Relaxed structures from a DFT study of these cases:
- N on O's site with added H near the interface of amorphous Al2O3 on amorphous InGaZn4O7
- N on O's site near the interface of amorphous Al2O3 on amorphous InGaZn4O7

They can include metastable forms and reference structures, such as a clean host or a free molecule. Learned potentials proposed many of the starting structures, and made any amorphous part.

A periodic cell (Al52Ga11In11O155Zn44), relaxed in r2SCAN:
273
Lattice="11 0 0 0 11 0 0 0 25.5228" pbc="T T T"
Al 3.615 1.339 0.043
Zn 3.557 4.396 0.034
Zn 0.544 1.327 0.194
O 5.516 3.893 0.157
O 8.534 7.717 0.195
Al 10.668 4.571 0.344
Zn 2.228 6.985 0.383
Zn 5.087 8.628 0.407
Ga 6.651 0.494 0.509
Zn 10.498 7.892 0.459
In 7.517 5.799 0.628
O 6.991 9.717 0.596
O 3.205 8.848 0.768
Zn 8.615 2.354 1.39
O 2.997 5.609 1.413
O 6.027 7.173 1.456
O 3.971 1.845 1.698
O 10.418 1.587 1.814
O 0.88 7.587 2.042
O 6.886 1.425 2.086
O 7.742 4.049 2.054
O 10.839 4.471 2.137
In 7.748 8.454 2.166
In 5.668 3.189 2.261
Zn 4.454 6.502 2.402
Zn 1.362 5.686 2.56
Zn 2.337 8.89 2.611
O 8.815 6.689 2.683
Zn 10.772 10.919 2.761
O 9.577 9.414 2.89
O 1.712 10.686 3.02
Ga 3.092 0.937 3.074
Zn 0.359 2.767 3.161
O 4.773 4.794 3.309
Zn 10.476 7.712 3.499
In 8.984 4.832 3.633
O 3.785 7.936 3.554
O 7.032 9.735 3.622
Zn 6.414 0.659 3.818
O 2.188 2.429 3.776
O 4.486 10.971 3.794
Zn 5.258 9.055 4.349
O 1.965 5.441 4.411
O 5.506 2.466 4.45
Ga 8.735 10.095 4.57
O 10.374 0.211 4.745
O 10.229 3.373 4.701
Zn 5.727 5.678 4.739
O 0.964 8.376 4.731
In 3.405 3.811 4.756
Zn 2.622 7.271 5.008
O 6.348 7.421 4.962
O 7.539 4.988 5.197
O 9.927 6.292 5.182
Zn 1.12 10.361 5.216
O 7.779 0.554 5.361
Zn 4.519 0.694 5.644
In 0.412 4.838 5.75
Ga 8.072 7.006 5.696
O 8.999 8.692 5.729
Zn 9.514 1.634 5.878
O 2.662 0.366 6.056
In 6.572 3.308 6.175
O 4.719 4.628 6.156
O 5.229 9.786 6.231
In 10.945 7.98 6.549
O 1.873 3.515 6.588
O 3.42 7.783 6.665
Zn 6.738 10.882 6.893
Zn 1.59 1.583 6.995
Zn 5.459 7.911 6.956
O 5.507 1.606 7.138
O 8.332 2.604 7.203
O 1.032 9.639 7.221
Zn 3.126 9.68 7.223
O 1.045 6.129 7.316
O 7.348 7.211 7.393
O 10.775 1.378 7.53
Zn 4.671 4.917 8.091
O 9.88 7.504 8.212
O 6.441 4.161 8.33
Zn 2.843 6.874 8.265
Ga 1.865 3.883 8.438
Zn 9.817 2.738 8.518
Zn 4.184 1.246 8.564
O 5.05 6.8 8.635
O 7.07 10.247 8.637
Zn 0.162 10.708 8.556
Zn 6.935 2.294 8.747
Zn 7.068 5.887 8.78
In 8.302 8.619 8.804
O 2.486 2.174 8.894
Zn 10.803 6.046 8.893
O 3.938 10.347 8.889
O 0.142 4.067 9.185
O 3.069 5.005 9.217
O 9.632 10.096 9.663
O 2.323 7.783 9.841
O 5.605 1.459 9.946
O 8.556 2.143 10.009
Zn 5.741 10.347 10.125
O 7.546 7.148 10.233
O 1.226 10.964 10.195
Zn 5.488 7.349 10.417
Ga 8.616 0.331 10.645
In 2.893 9.665 10.617
O 10.719 6.539 10.768
In 2.067 1.727 10.982
Zn 0.218 4.564 11.317
Zn 3.529 5.043 11.278
Ga 1.324 7.24 11.255
O 4.801 8.925 11.28
Zn 10.832 9.966 11.345
Ga 8.207 3.317 11.428
O 7.18 10.601 11.446
Ga 5.273 2.362 11.477
O 6.466 3.791 11.452
O 3.625 3.143 11.621
Zn 8.932 6.989 11.63
O 9.294 4.711 11.72
O 3.448 0.357 11.832
O 9.893 0.525 11.967
O 4.982 6.165 11.952
O 0.657 2.806 12.087
O 1.248 8.865 12.079
O 1.86 5.702 12.158
O 9.389 8.689 12.57
Zn 6.452 5.275 12.813
O 8.371 2.385 13.037
Zn 4.745 7.872 12.998
Zn 7.756 9.665 13.009
Ga 10.205 1.962 13.088
O 5.528 1.576 13.234
Al 4.009 0.498 13.471
O 8.011 6.269 13.538
Zn 9.644 5.269 13.68
Zn 10.984 8.571 13.656
O 3.024 7.512 13.889
Al 2.031 6.034 14.034
Zn 1.543 2.724 14.122
Zn 4.278 3.197 14.112
O 6.37 8.365 14.085
Ga 7 2.3 14.242
O 0.2 6.644 14.17
O 2.734 4.386 14.277
O 0.221 1.214 14.355
O 3.098 1.615 14.373
O 10.463 3.715 14.356
O 6.191 4.035 14.365
O 4.201 9.953 14.36
O 7.204 10.687 14.628
O 1.211 9.585 14.846
Al 7.585 7.323 14.935
Al 2.836 8.885 14.961
Al 5.785 9.772 15.252
Al 0.366 10.991 15.534
O 9.071 7.829 15.797
O 7.755 1.873 15.867
Al 8.118 0.17 16.033
O 4.324 5.682 16.013
O 1.782 6.001 15.96
Al 0.142 6.714 16.005
O 9.706 10.425 15.96
Al 10.711 3.772 16.087
Al 5.881 4.776 16.061
O 4.58 3.228 16.175
Al 2.931 4.426 16.158
O 6.814 6.378 16.186
O 1.441 3.259 16.256
O 5.309 0.154 16.566
O 10.069 5.417 16.557
O 3.169 8.386 16.607
O 6.354 8.894 16.692
O 0.885 0.534 17.042
O 7.357 4.167 17.015
Al 9.733 8.958 16.966
Al 4.819 1.771 17.134
O 0.319 8.165 17.068
O 9.819 2.878 17.247
Al 3.5 6.488 17.412
Al 1.592 1.994 17.519
Al 8.539 5.363 17.54
Al 7.931 2.553 17.572
Al 6.406 7.446 17.778
Al 1.899 8.63 17.843
O 7.715 10.965 17.764
O 3.258 1.526 17.947
O 3.034 4.721 17.931
Al 6.052 10.226 17.988
O 6.147 2.321 18.236
O 5.022 6.524 18.423
O 7.774 6.603 18.552
O 2.412 7.181 18.639
O 9.48 9.415 18.668
O 2.186 10.027 18.839
O 1.074 2.922 18.927
O 8.774 1.886 19.104
Al 10.186 3.064 19.106
O 9.153 4.567 19.097
O 5.945 8.796 19.072
O 5.06 0.115 19.335
Al 8.921 0.12 19.254
Al 3.299 0.331 19.256
Al 2.484 4.169 19.486
Al 5.718 3.091 19.741
O 3.919 3.096 20.103
O 6.441 4.684 20.063
O 1.114 5.277 20.076
Al 5.176 5.923 20.079
Al 9.988 8.488 20.067
Al 8.165 5.615 20.154
O 0.714 8.392 20.153
O 10.658 0.237 20.268
Al 2.006 6.944 20.342
Al 1.162 10.127 20.432
O 9.316 6.981 20.468
O 3.554 5.571 20.636
Al 5.017 8.635 20.574
O 7.733 10.787 20.568
O 2.428 0.407 20.8
Al 6.083 0.333 20.872
O 10.511 3.015 20.947
O 3.289 8.329 20.982
O 5.877 2.056 21.162
O 5.839 7.15 21.188
Al 0.553 4.343 21.43
O 9.503 9.172 21.649
Al 10.726 1.413 21.675
O 5.283 9.968 21.673
Al 4.215 2.62 21.851
O 2.177 3.738 22.042
O 8.354 5.535 22.028
O 1.815 6.627 22.144
Al 9.011 7.284 22.195
Al 8.383 10.46 22.24
O 0.933 10.053 22.37
O 9.217 1.105 22.526
Al 3.269 5.328 22.509
Al 2.332 0.304 22.595
O 3.939 1.137 22.783
O 4.694 4.074 22.806
Al 2.955 8.061 22.755
O 1.048 1.604 22.942
O 6.821 0.306 23.004
O 10.771 4.798 22.965
O 7.615 7.928 23.012
Al 5.954 7.214 23.082
O 4.193 6.82 23.159
Al 8.944 4.563 23.337
O 10.418 7.478 23.28
O 7.537 3.364 23.386
Al 10.601 9.293 23.39
Al 5.057 10.549 23.4
Al 7.885 1.646 23.547
O 3.246 9.832 23.49
Al 0.804 6.345 23.666
Al 1.636 3.253 23.78
O 8.947 9.924 23.91
Al 6.023 4.201 23.982
O 2.261 5.076 24.082
O 5.742 8.85 24.111
O 6.514 5.866 24.191
O 1.917 7.856 24.227
Al 7.683 8.866 24.574
O 3.018 2.733 24.765
Al 2.108 9.563 25.012
O 5.048 0.406 25.088
O 0.385 3.156 25.104
O 9.053 4.71 25.124
O 0.283 9.528 25.098
O 8.024 1.468 25.27
O 0.32 6.133 25.423
O 2.164 0.319 25.484

A periodic cell (Al52Ga11HIn11NO154Zn44), relaxed in r2SCAN:
274
Lattice="11 0 0 0 11 0 0 0 25.5228" pbc="T T T"
Zn 3.567 4.399 0.048
Al 3.62 1.352 0.057
Zn 0.556 1.333 0.189
O 5.52 3.897 0.172
O 8.562 7.753 0.153
Al 10.681 4.581 0.355
Zn 2.239 6.971 0.384
Zn 5.085 8.629 0.372
Ga 6.645 0.498 0.508
Zn 10.512 7.911 0.463
O 7.001 9.728 0.565
In 7.561 5.816 0.666
O 3.206 8.843 0.786
Zn 8.627 2.293 1.42
O 2.996 5.605 1.44
O 5.998 7.201 1.423
O 3.964 1.864 1.716
O 10.438 1.558 1.823
O 6.874 1.364 2.112
O 7.774 3.965 2.064
O 10.861 4.466 2.148
O 0.879 7.599 2.104
In 7.752 8.451 2.103
In 5.714 3.197 2.272
Zn 4.463 6.515 2.393
O 8.65 6.583 2.53
Zn 1.363 5.698 2.594
Zn 2.378 8.891 2.628
Zn 10.761 10.885 2.76
O 9.563 9.373 2.876
O 1.7 10.671 3.041
Ga 3.067 0.95 3.073
Zn 0.35 2.756 3.169
O 4.872 4.868 3.332
In 8.977 4.817 3.617
Zn 10.492 7.712 3.561
O 3.812 7.917 3.628
O 6.965 9.622 3.613
Zn 6.318 0.638 3.849
O 2.179 2.425 3.827
O 4.418 10.995 3.86
O 5.524 2.519 4.397
O 2.011 5.448 4.44
Zn 5.296 8.964 4.418
Ga 8.67 10.049 4.533
O 10.215 3.323 4.715
In 3.465 3.823 4.703
O 10.31 0.168 4.753
Zn 5.752 5.735 4.825
O 0.927 8.366 4.878
O 10.027 6.246 4.952
Zn 2.599 7.302 5.068
O 7.587 5.011 5.248
Zn 1.019 10.301 5.223
O 7.715 0.477 5.332
O 6.339 7.373 5.55
O 8.962 8.596 5.601
Zn 4.335 0.5 5.75
In 0.422 4.805 5.714
Zn 9.477 1.6 5.879
Ga 8.131 6.87 5.913
O 4.707 4.627 6.145
O 2.472 0.202 6.193
In 6.529 3.26 6.161
O 5.189 9.78 6.193
O 1.878 3.552 6.633
In 10.713 7.897 6.623
O 3.271 7.765 6.816
Zn 6.731 10.821 6.895
Zn 1.57 1.638 6.997
O 5.445 1.505 7.088
O 8.26 2.465 7.188
Zn 5.274 8.135 7.169
O 0.711 6.127 7.38
O 0.742 9.475 7.46
Zn 2.751 9.586 7.456
O 10.758 1.427 7.555
N 8.849 6.922 7.717
Zn 4.767 5.058 8.043
O 6.449 4.119 8.226
Zn 2.426 6.778 8.222
Ga 1.967 3.85 8.491
O 5.505 6.825 8.544
O 6.858 9.825 8.512
Zn 4.205 1.159 8.572
Zn 9.822 2.747 8.603
Zn 0.08 10.822 8.648
Zn 6.935 2.195 8.708
H 7.997 4.146 8.724
Zn 7.315 5.994 8.741
Zn 10.226 5.797 8.799
O 2.551 2.133 8.896
O 3.85 10.282 8.909
In 8.418 8.584 9.046
O 3.153 5.086 9.128
O 0.337 4.019 9.332
O 8.727 4.444 9.334
O 9.563 10.163 9.748
O 5.646 1.406 9.94
O 2.407 7.723 9.853
O 8.558 2.04 10.057
Zn 5.739 10.262 10.118
O 10.481 7.025 10.294
O 1.197 10.974 10.255
O 7.521 7.208 10.406
Zn 5.514 7.334 10.418
In 2.866 9.618 10.697
Ga 8.584 0.38 10.856
In 2.141 1.712 10.99
Ga 1.119 7.25 11.048
Ga 8.361 3.599 11.173
Zn 3.478 5.105 11.235
Zn 0.369 4.433 11.313
O 4.782 8.89 11.282
Ga 5.38 2.458 11.41
O 6.563 3.89 11.37
Zn 10.819 9.999 11.425
O 7.158 10.478 11.445
O 3.69 3.189 11.534
Zn 8.977 6.972 11.691
O 3.481 0.331 11.831
O 9.546 4.888 11.791
O 4.943 6.161 11.938
O 1.709 5.746 12.038
O 1.213 8.804 12.032
O 0.717 2.71 12.14
O 9.834 0.46 12.185
O 9.405 8.664 12.634
Zn 6.459 5.313 12.777
O 8.428 2.595 12.89
Zn 4.74 7.855 13
Zn 7.746 9.582 13.037
Ga 10.196 2.017 13.146
O 5.611 1.632 13.154
Al 4.108 0.526 13.438
O 8.005 6.247 13.58
Zn 9.665 5.288 13.743
Zn 0.015 8.582 13.675
O 3.004 7.524 13.867
Al 1.994 6.063 14.006
Ga 7.091 2.413 14.132
Zn 1.586 2.699 14.134
Zn 4.31 3.253 14.073
O 6.349 8.327 14.11
O 2.729 4.426 14.219
O 0.203 6.663 14.192
O 3.186 1.652 14.325
O 6.188 4.081 14.337
O 4.226 9.972 14.341
O 0.226 1.26 14.415
O 10.489 3.724 14.375
O 7.209 10.646 14.616
O 1.237 9.618 14.824
Al 2.855 8.906 14.941
Al 7.586 7.311 14.96
Al 5.791 9.764 15.262
Al 0.376 0 15.545
O 7.795 1.896 15.772
O 9.071 7.82 15.823
O 9.718 10.425 15.948
Al 8.133 0.188 15.982
O 4.339 5.705 16.003
O 1.792 6.005 15.954
Al 0.156 6.718 16.027
Al 10.74 3.771 16.098
Al 2.944 4.453 16.135
Al 5.889 4.783 16.056
O 1.478 3.262 16.245
O 4.588 3.255 16.154
O 6.83 6.377 16.225
O 5.319 0.162 16.557
O 10.087 5.415 16.57
O 3.183 8.404 16.589
O 6.376 8.905 16.705
O 7.382 4.157 16.987
Al 9.738 8.969 16.963
O 0.909 0.528 17.056
Al 4.828 1.788 17.102
O 0.334 8.188 17.061
O 9.844 2.86 17.24
Al 3.519 6.501 17.412
Al 1.609 2 17.517
Al 7.951 2.535 17.533
Al 8.535 5.375 17.531
O 7.735 0.024 17.727
Al 6.423 7.465 17.799
Al 1.92 8.651 17.833
O 3.277 1.541 17.936
O 3.052 4.738 17.92
Al 6.077 10.254 17.983
O 6.157 2.333 18.204
O 5.031 6.548 18.432
O 7.785 6.61 18.568
O 2.425 7.199 18.631
O 9.477 9.432 18.663
O 2.218 10.038 18.839
O 1.088 2.941 18.916
O 8.777 1.909 19.104
Al 10.194 3.077 19.101
O 9.169 4.58 19.085
O 5.971 8.823 19.079
Al 8.938 0.145 19.242
O 5.083 0.139 19.329
Al 3.322 0.351 19.251
Al 2.499 4.185 19.475
Al 5.735 3.098 19.718
O 3.935 3.11 20.097
O 6.454 4.691 20.053
O 1.132 5.294 20.072
Al 5.191 5.93 20.082
O 0.727 8.411 20.142
Al 9.999 8.501 20.058
Al 8.186 5.622 20.152
O 10.671 0.256 20.26
Al 2.023 6.96 20.339
Al 1.178 10.145 20.423
O 9.345 6.987 20.467
O 3.567 5.582 20.638
Al 5.033 8.646 20.574
O 7.748 10.806 20.554
O 2.44 0.428 20.792
Al 6.099 0.348 20.868
O 10.531 3.034 20.941
O 3.303 8.339 20.984
O 5.898 2.073 21.148
O 5.851 7.159 21.189
Al 0.568 4.364 21.43
O 9.517 9.187 21.638
Al 10.741 1.433 21.67
O 5.29 9.988 21.664
Al 4.246 2.636 21.846
O 8.368 5.547 22.026
O 2.187 3.758 22.05
O 1.828 6.64 22.147
Al 9.028 7.298 22.19
Al 8.403 10.483 22.224
O 0.946 10.069 22.362
O 9.229 1.13 22.518
Al 3.282 5.337 22.513
Al 2.345 0.32 22.586
O 3.955 1.151 22.772
O 4.711 4.085 22.815
Al 2.97 8.071 22.758
O 1.061 1.616 22.944
O 6.833 0.323 22.994
O 10.784 4.814 22.97
O 7.628 7.944 22.997
Al 5.971 7.22 23.083
O 4.208 6.828 23.164
Al 8.952 4.582 23.346
O 10.434 7.494 23.277
O 7.549 3.379 23.399
Al 10.615 9.309 23.382
Al 5.064 10.567 23.391
O 3.252 9.848 23.494
Al 7.897 1.659 23.551
Al 0.815 6.359 23.669
Al 1.646 3.266 23.783
O 8.965 9.95 23.891
Al 6.038 4.219 24
O 2.276 5.091 24.095
O 5.747 8.867 24.089
O 6.537 5.881 24.206
O 1.936 7.865 24.236
Al 7.7 8.89 24.548
O 3.024 2.74 24.769
Al 2.119 9.571 25.02
O 5.046 0.418 25.086
O 0.396 3.165 25.111
O 9.073 4.73 25.13
O 0.295 9.541 25.096
O 8.022 1.47 25.276
O 0.338 6.151 25.439
O 2.177 0.323 25.513

A periodic cell (Al52Ga11HIn11NO154Zn44, charge +1, net moment 1 μB), relaxed in r2SCAN:
274
Lattice="11 0 0 0 11 0 0 0 25.5228" pbc="T T T"
Al 3.613 1.339 0.033
Zn 3.564 4.404 0.043
Zn 0.546 1.329 0.199
O 5.569 3.974 0.156
Al 10.635 4.588 0.333
Zn 2.239 6.941 0.339
O 8.514 7.641 0.263
Zn 5.044 8.607 0.347
Zn 10.506 7.902 0.437
Ga 6.644 0.489 0.506
In 7.343 5.704 0.528
O 6.995 9.712 0.564
O 3.175 8.816 0.777
Zn 8.615 2.317 1.393
O 2.956 5.593 1.437
O 5.97 7.158 1.402
O 3.974 1.857 1.69
O 10.417 1.575 1.833
O 7.761 4.049 2.02
O 6.888 1.385 2.108
O 10.771 4.513 2.146
O 0.816 7.591 2.107
In 7.703 8.467 2.112
In 5.688 3.182 2.286
Zn 4.418 6.511 2.398
Zn 1.334 5.71 2.603
Zn 2.331 8.887 2.618
Zn 10.752 10.908 2.81
O 9.53 9.408 2.908
Ga 3.057 0.933 3.039
O 1.683 10.678 2.988
Zn 0.354 2.752 3.16
O 8.453 6.808 3.187
O 4.819 4.84 3.301
In 9.019 4.722 3.603
Zn 10.52 7.771 3.595
O 3.755 7.907 3.611
O 6.934 9.624 3.646
Zn 6.332 0.63 3.849
O 2.174 2.424 3.775
O 4.417 10.982 3.819
O 5.507 2.496 4.4
O 1.969 5.447 4.448
Zn 5.212 8.988 4.421
Ga 8.656 10.05 4.572
O 10.245 3.305 4.716
In 3.413 3.818 4.69
O 10.299 0.147 4.81
Zn 5.684 5.713 4.811
O 0.929 8.369 4.898
O 7.545 4.985 5.145
O 10.051 6.217 5.052
Ga 8.092 6.948 5.072
Zn 2.608 7.29 5.104
O 7.692 0.444 5.379
O 6.298 7.392 5.431
Zn 0.997 10.305 5.36
O 8.916 8.553 5.649
Zn 4.346 0.583 5.685
In 0.419 4.793 5.781
Zn 9.478 1.586 5.925
O 4.668 4.634 6.104
O 2.496 0.283 6.171
In 6.488 3.268 6.185
O 5.047 9.765 6.215
O 1.899 3.574 6.661
In 10.733 7.911 6.655
O 3.332 7.709 6.841
Zn 6.652 10.789 6.912
O 5.452 1.475 7.058
Zn 1.581 1.656 7.069
O 8.246 2.514 7.142
Zn 5.471 8.136 7.221
Zn 2.967 9.618 7.346
O 0.824 9.529 7.395
O 0.679 6.123 7.472
O 10.752 1.522 7.6
H 8.368 6.772 7.574
Zn 4.696 5.142 7.964
N 9.123 7.293 8.031
O 6.223 4 8.267
Zn 2.394 6.842 8.258
O 6.724 9.602 8.425
Zn 9.747 2.931 8.527
Ga 1.999 3.891 8.524
Zn 4.266 1.242 8.58
O 5.654 6.753 8.562
Zn 0.122 10.845 8.62
Zn 7.026 2.3 8.747
O 2.601 2.178 8.918
O 3.867 10.359 8.921
Zn 10.317 5.804 9.002
O 3.159 5.151 9.151
Zn 7.123 5.474 9.245
O 8.835 4.572 9.296
O 0.413 4.06 9.425
In 8.257 8.67 9.479
O 9.611 10.232 9.712
O 2.44 7.751 9.901
O 5.745 1.394 9.954
O 8.603 2.102 10.06
Zn 5.681 10.29 10.064
O 1.203 0.02 10.263
O 10.535 7.093 10.421
Zn 5.458 7.342 10.396
O 7.487 7.033 10.571
In 2.867 9.667 10.683
Ga 8.642 0.436 10.825
In 2.179 1.745 10.998
Ga 8.478 3.68 11.139
Ga 1.186 7.296 11.142
Zn 3.499 5.131 11.225
O 7.34 10.204 11.188
O 6.648 3.989 11.264
O 4.794 8.913 11.269
Ga 5.463 2.524 11.372
Zn 0.458 4.442 11.402
Zn 10.846 10.05 11.446
O 3.765 3.223 11.549
O 3.529 0.361 11.8
Zn 9.034 6.936 11.799
O 9.641 4.917 11.866
O 4.948 6.177 11.95
O 1.768 5.776 12.089
O 1.255 8.876 12.077
O 9.789 0.464 12.236
O 0.755 2.697 12.178
O 9.439 8.678 12.646
Zn 6.5 5.364 12.754
O 8.446 2.644 12.859
Zn 4.75 7.876 12.994
Zn 7.774 9.594 13.012
O 5.695 1.626 13.078
Ga 10.203 2.038 13.174
Al 4.171 0.549 13.4
O 8.037 6.246 13.618
Zn 0.037 8.596 13.705
Zn 9.689 5.287 13.826
O 3.029 7.543 13.884
Zn 4.32 3.305 14.01
Al 2.033 6.078 14.046
Ga 7.117 2.441 14.11
O 6.373 8.337 14.087
Zn 1.617 2.663 14.163
O 2.719 4.423 14.241
O 0.235 6.669 14.225
O 3.258 1.677 14.29
O 6.186 4.095 14.294
O 4.251 9.99 14.311
O 0.251 1.241 14.411
O 10.483 3.693 14.403
O 7.221 10.657 14.571
Al 2.878 8.936 14.941
O 1.254 9.627 14.852
Al 7.588 7.325 14.975
Al 5.808 9.77 15.238
Al 0.374 10.998 15.562
O 7.803 1.899 15.747
O 9.07 7.814 15.842
O 9.714 10.418 15.937
Al 8.135 0.191 15.958
Al 5.893 4.781 16.038
O 4.344 5.698 15.992
O 1.832 6.024 15.994
O 4.602 3.256 16.133
Al 10.75 3.754 16.119
Al 2.974 4.425 16.142
Al 0.186 6.717 16.058
O 6.819 6.377 16.217
O 1.488 3.249 16.255
O 5.334 0.163 16.532
O 10.107 5.407 16.574
O 3.203 8.431 16.59
O 6.402 8.91 16.68
O 7.392 4.151 16.962
Al 9.735 8.971 16.968
O 0.887 0.527 17.079
Al 4.829 1.787 17.079
O 0.336 8.2 17.07
O 9.841 2.843 17.25
Al 3.494 6.497 17.384
Al 1.604 1.992 17.533
Al 7.945 2.524 17.526
Al 8.538 5.37 17.522
O 7.738 0.042 17.709
Al 6.413 7.462 17.78
Al 1.929 8.664 17.822
O 3.279 1.531 17.918
O 3.065 4.724 17.921
Al 6.083 10.256 17.96
O 6.15 2.331 18.192
O 5.01 6.563 18.416
O 7.769 6.598 18.555
O 2.407 7.198 18.615
O 9.464 9.437 18.665
O 2.217 10.04 18.845
O 1.08 2.935 18.927
O 8.759 1.91 19.115
Al 10.18 3.069 19.107
O 9.164 4.577 19.079
O 5.969 8.827 19.054
Al 8.931 0.147 19.241
Al 3.321 0.355 19.248
O 5.08 0.13 19.314
Al 2.491 4.182 19.469
Al 5.72 3.089 19.709
O 6.433 4.685 20.043
O 3.914 3.088 20.084
O 1.116 5.286 20.063
Al 8.171 5.62 20.133
Al 5.172 5.928 20.054
O 0.713 8.41 20.149
Al 9.987 8.51 20.061
O 10.667 0.248 20.265
Al 1.999 6.958 20.319
Al 1.178 10.142 20.419
O 9.318 6.998 20.456
Al 5.014 8.65 20.54
O 3.553 5.572 20.622
O 7.747 10.794 20.559
Al 6.094 0.335 20.846
O 2.44 0.428 20.798
O 10.509 3.02 20.951
O 3.287 8.338 20.966
O 5.875 2.055 21.14
O 5.836 7.164 21.161
Al 0.556 4.35 21.419
Al 10.732 1.418 21.677
O 9.509 9.178 21.657
O 5.285 9.977 21.654
Al 4.211 2.607 21.822
O 2.17 3.75 22.047
O 8.369 5.527 22.002
O 1.808 6.633 22.13
Al 9.017 7.278 22.182
Al 8.383 10.46 22.239
O 0.94 10.061 22.369
O 9.231 1.093 22.54
Al 3.261 5.332 22.489
Al 2.334 0.311 22.593
Al 2.947 8.069 22.735
O 3.943 1.141 22.79
O 4.673 4.059 22.782
O 6.825 0.305 23.002
O 1.052 1.612 22.955
O 10.779 4.797 22.969
Al 5.942 7.226 23.033
O 7.624 7.902 23.019
O 4.183 6.828 23.14
Al 8.948 4.557 23.312
O 10.411 7.477 23.286
O 7.537 3.355 23.364
Al 10.598 9.296 23.373
Al 5.059 10.557 23.381
Al 7.889 1.64 23.543
O 3.248 9.833 23.491
Al 0.799 6.348 23.652
Al 1.636 3.266 23.784
Al 6.012 4.182 23.916
O 8.94 9.903 23.92
O 2.268 5.093 24.089
O 6.485 5.851 24.098
O 5.743 8.846 24.088
O 1.912 7.86 24.216
Al 7.688 8.832 24.573
O 3.029 2.75 24.772
Al 2.1 9.56 25.006
O 5.045 0.4 25.088
O 0.39 3.171 25.131
O 9.027 4.731 25.101
O 0.275 9.527 25.095
O 8.008 1.474 25.271
O 0.321 6.144 25.429
O 2.164 0.318 25.487
